Relaxed surfaces of ZnHfO3 (R3c)

Miller indices refer to the conventional cell with roughly a = 5.3 Å, c = 14.2 Å. A slab's termination, or an adsorbate's site, needn't be the most stable one. Unless it was free, the lattice is the bulk crystal's, which may come from another functional.

A (01-15) slab (20 Hf, 60 O and 20 Zn atoms), relaxed in r2SCAN with the first 38 atoms held:
100
Lattice="9.3766 0 0 -2.9762 10.1375 0 0 0 27.1415" pbc="T T F"
O 5.055 3.339 11.418
O 3.567 8.408 11.418
Zn 2.063 0.606 11.636
Zn 0.575 5.675 11.636
O 0.162 1.111 11.935
Hf 6.635 4.701 11.864
O -1.326 6.18 11.935
Hf 5.147 9.77 11.864
O 4.333 0.481 12.357
O 2.845 5.55 12.357
O 7.77 3.179 12.633
O 6.282 8.248 12.633
Zn 3.775 3.861 12.85
Zn 2.287 8.93 12.85
O 2.449 2.408 13.149
Hf 0.459 2.888 13.078
O 0.961 7.477 13.149
Hf -1.029 7.956 13.078
O 7.105 0.124 13.571
O 5.617 5.193 13.571
O 0.591 4.781 13.847
O -0.897 9.85 13.847
Zn 6.976 2.048 14.064
Zn 5.487 7.117 14.064
Hf 3.659 1.074 14.292
Hf 2.171 6.143 14.292
O 5.074 2.553 14.363
O 3.586 7.622 14.363
O -0.132 1.923 14.785
O -1.62 6.992 14.785
O 3.305 4.621 15.061
O 1.817 9.69 15.061
Zn 0.799 0.235 15.278
Zn -0.689 5.303 15.278
Hf 5.371 4.33 15.506
Hf 3.883 9.399 15.506
O 7.361 3.85 15.577
O 5.873 8.919 15.577
O 6.347 4.83 7.501
O 4.993 9.938 7.541
O 1.806 1.902 7.697
Zn 3.416 0.957 8.12
O 0.607 4.714 8.087
O -0.863 9.463 8.215
Zn 2.026 5.962 8.275
Hf 0.249 0.297 8.357
Zn 4.906 4.092 8.425
Hf -1.394 5.055 8.445
Zn 3.53 9.23 8.457
O 4.895 2.184 8.635
O 3.351 7.292 8.635
O -1.286 6.917 9.066
O -0.143 2.06 9.185
O 1.724 9.704 9.247
Hf 1.631 3.141 9.265
O 3.183 4.627 9.265
Hf 0.184 8.364 9.534
O 6.131 9.332 10.017
O 7.431 4.138 10.057
O 1.327 6.766 10.203
O 2.797 1.718 10.274
Zn 6.654 7.507 10.27
Hf 4.928 1.522 10.536
Hf 3.479 6.568 10.589
Zn 8.123 2.392 10.651
O 5.435 6.099 10.741
O 6.849 0.952 10.829
O 0.773 3.748 11.177
O -0.654 8.854 11.216
O 2.561 1.633 16.047
Zn 2.168 3.56 16.063
O 1.205 6.542 16.052
Zn 0.755 8.379 16.066
O 6.998 1.094 16.317
O 5.488 6.18 16.308
Hf 8.523 2.52 16.814
Hf 7.066 7.554 16.774
O -0.842 9.107 16.931
O 0.636 3.893 17.056
O 4.694 3.376 17.232
O 3.224 8.42 17.207
O -1.083 6.136 17.351
O 0.276 0.912 17.781
Zn 5.804 1.783 17.765
Zn 4.31 6.825 17.765
Hf 2.34 0.887 17.853
O 4.382 0.449 18.147
Hf 0.661 5.771 18.292
O 5.885 7.943 18.34
O 7.383 2.704 18.391
O 2.958 5.536 18.402
Zn 5.486 9.792 18.731
Hf 2.364 9.022 18.867
Hf 3.919 3.916 18.978
O 2.688 2.36 19.116
O 1.106 7.558 19.131
Zn 7.362 4.26 19.621
O -0.279 4.884 19.686
O 3.926 9.729 19.738
O 5.521 4.263 19.943

A (10-14) slab (16 Hf, 48 O and 16 Zn atoms), relaxed in r2SCAN with the first 32 atoms held:
80
Lattice="7.7468 0 0 0 10.5654 0 0 0 25.47" pbc="T T F"
Zn 1.955 0 10.849
Zn 5.829 0 10.849
Zn 1.955 5.283 10.849
Zn 5.829 5.283 10.849
Hf 3.616 2.641 11.202
Hf 7.489 2.641 11.202
Hf 3.616 7.924 11.202
Hf 7.489 7.924 11.202
O 5.506 1.882 11.41
O 1.633 3.401 11.41
O 5.506 7.165 11.41
O 1.633 8.683 11.41
O 2.808 1.021 12.33
O 6.682 4.262 12.33
O 2.808 6.303 12.33
O 6.682 9.545 12.33
O 7.717 1.78 13.14
O 3.844 3.503 13.14
O 7.717 7.062 13.14
O 3.844 8.786 13.14
Zn 1.684 2.641 13.67
Zn 5.558 2.641 13.67
Zn 1.684 7.924 13.67
Zn 5.558 7.924 13.67
Hf 3.345 0 14.022
Hf 7.218 0 14.022
Hf 3.345 5.283 14.022
Hf 7.218 5.283 14.022
O 5.235 0.759 14.23
O 1.362 4.524 14.23
O 5.235 6.042 14.23
O 1.362 9.806 14.23
O 0.901 1.756 7.348
O 4.773 8.807 7.348
O 4.155 3.602 7.387
O 0.281 6.963 7.387
Zn 2.426 2.707 7.825
Zn 6.299 7.858 7.825
O 5.879 0.72 8.191
O 2.005 9.844 8.193
Hf 0.153 0.3 8.319
O 1.834 4.613 8.266
O 5.707 5.952 8.267
Hf 4.026 10.264 8.319
Zn 5.405 2.59 8.434
Hf 3.829 5.295 8.432
Hf 7.702 5.27 8.433
Zn 1.532 7.974 8.433
O 3.465 1.682 9.291
O 7.337 8.882 9.292
O 6.836 3.59 9.368
O 2.963 6.975 9.369
O 0.349 0.921 10.174
O 4.088 4.472 10.204
O 0.215 6.092 10.204
O 4.225 9.643 10.174
O 2.68 1.721 14.979
O 6.553 3.561 14.982
O 2.598 6.93 14.975
O 6.472 8.918 14.972
O 7.639 0.895 15.849
O 3.765 4.388 15.853
O 7.301 6.223 15.871
O 3.432 9.626 15.866
Hf 2.991 2.643 16.712
Hf 6.864 2.641 16.713
Zn 5.263 5.363 16.726
Zn 1.387 10.486 16.726
Hf 2.817 7.631 16.805
Hf 6.691 8.215 16.803
O 4.99 2.07 17.113
O 1.117 3.211 17.113
O 4.844 7.22 17.072
O 0.971 8.629 17.07
Zn 4.455 0.109 17.331
Zn 0.581 5.174 17.332
O 2.696 0.907 17.72
O 6.569 4.374 17.724
O 2.091 6.152 17.763
O 5.967 9.697 17.76
